Relaxed structures: Ge/Ge0.9375Sn0.0625 on Ge(001)

Each layer is strained to the substrate's lattice, and an alloy is one quasirandom cell.

A superlattice of the two layers (Ge94Sn2), relaxed in r2SCAN:
96
Lattice="7.9903 0 0 0 7.9903 0 0 0 34.2161" pbc="T T T"
Ge 4.002 -0.001 0.678
Ge -0.001 4.009 0.69
Ge 3.998 3.997 0.667
Ge 7.986 7.979 0.701
Ge 2.004 4.001 2.096
Ge 5.988 4.001 2.099
Ge 2.004 7.986 2.1
Ge 5.988 7.985 2.11
Ge 2 1.999 3.512
Ge 5.992 2 3.516
Ge 2.004 5.992 3.521
Ge 5.988 5.991 3.526
Ge 0.002 1.999 4.932
Ge 3.995 1.999 4.935
Ge 0.002 5.992 4.935
Ge 3.995 5.992 4.945
Ge 0.001 0.001 6.352
Ge 3.996 0.002 6.357
Ge 0.002 3.995 6.353
Ge 3.996 3.993 6.358
Ge 1.998 0.001 7.773
Ge 5.995 0.001 7.773
Ge 1.998 3.994 7.773
Ge 5.995 3.994 7.773
Ge 1.998 1.998 9.19
Ge 5.994 1.998 9.192
Ge 1.998 5.992 9.189
Ge 5.994 5.992 9.19
Ge 0.002 1.998 10.608
Ge 3.995 1.998 10.607
Ge 0.002 5.991 10.607
Ge 3.995 5.991 10.607
Ge 0.002 0 12.021
Ge 3.994 0 12.022
Ge 0.001 3.994 12.026
Ge 3.995 3.994 12.026
Ge 1.997 0 13.443
Ge 5.994 0 13.433
Ge 1.997 3.994 13.446
Ge 5.994 3.994 13.443
Ge 1.997 1.995 14.866
Ge 5.993 1.991 14.856
Ge 1.996 5.994 14.862
Ge 5.995 5.998 14.852
Ge 4 1.992 16.278
Ge 7.985 1.992 16.282
Ge 4 5.997 16.27
Ge 7.985 5.997 16.279
Ge 4.008 4 17.68
Ge 7.977 3.996 17.69
Ge 3.996 7.984 17.701
Ge 7.988 7.988 17.71
Ge 2.002 3.999 19.072
Ge 5.986 3.999 19.126
Ge 2.002 7.984 19.125
Ge 5.987 7.985 19.131
Ge 2.01 2.025 20.499
Ge 5.98 1.998 20.542
Ge 1.997 5.963 20.52
Ge 5.989 5.991 20.562
Ge 0.019 2.018 21.909
Ge 3.974 2.016 21.961
Ge 0.018 5.971 21.961
Ge 3.973 5.972 21.966
Ge 0.081 0.027 23.3
Ge 3.904 0 23.344
Ge 0.001 3.965 23.39
Ge 3.992 3.992 23.428
Ge 1.971 0.024 24.821
Sn 6.007 0.019 24.838
Ge 1.978 3.976 24.834
Ge 6.011 3.967 24.842
Ge 1.912 5.997 26.207
Ge 1.994 2.002 26.3
Ge 6.088 5.897 26.299
Ge 5.988 2.083 26.389
Ge 0.017 2.019 27.764
Ge 3.971 2.023 27.778
Ge 0.028 5.973 27.754
Sn 3.976 5.978 27.76
Ge 0.003 0.002 29.167
Ge 0.03 3.995 29.209
Ge 3.995 0.09 29.256
Ge 3.967 3.914 29.297
Ge 1.978 0.02 30.635
Ge 6.015 0.022 30.631
Ge 6.014 3.978 30.636
Ge 1.977 3.976 30.69
Ge 5.995 5.996 32.035
Ge 1.97 1.985 32.096
Ge 6.022 1.998 32.076
Ge 1.996 6.006 32.056
Ge 4.001 1.993 33.47
Ge 7.986 1.993 33.524
Ge 4.001 5.999 33.465
Ge 7.985 6 33.472
